Relaxed surfaces of Sr9Tl10O14 (C2/m)

Miller indices refer to the conventional cell with roughly a = 23.6 Å, b = 3.6 Å, c = 16.3 Å, beta = 101.5°. A slab's termination, or an adsorbate's site, needn't be the most stable one. Unless it was free, the lattice is the bulk crystal's, which may come from another functional.

A (20-1) slab (14 O, 9 Sr and 10 Tl atoms), relaxed in r2SCAN:
33
Lattice="3.5897 0 0 1.7948 18.1401 0 0 0 24.6391" pbc="T T F"
Tl 3.59 10.124 7.681
Tl 1.795 6.889 8.182
Tl 3.59 3.733 8.703
O 1.795 11.161 9.113
Tl 1.795 0.612 9.211
O 3.59 8.037 9.565
Tl 1.795 15.631 9.783
O 1.795 4.932 10.067
Sr 3.59 12.443 10.22
O 3.59 1.828 10.58
Sr 1.795 9.332 10.752
O 3.59 16.863 11.078
Sr 3.59 6.222 11.272
O 1.795 13.778 11.519
Sr 1.795 3.112 11.796
O 3.59 10.687 12.02
Sr 0 0 12.32
O 1.795 7.453 12.619
Sr 3.59 15.028 12.844
O 3.59 4.362 13.12
Sr 1.795 11.918 13.367
O 1.795 1.277 13.561
Sr 3.59 8.808 13.887
O 1.795 16.312 14.059
Sr 1.795 5.697 14.419
O 3.59 13.208 14.572
Tl 3.59 2.509 14.856
O 1.795 10.103 15.074
Tl 3.59 17.528 15.428
O 3.59 6.979 15.526
Tl 1.795 14.407 15.936
Tl 3.59 11.251 16.457
Tl 1.795 8.016 16.958
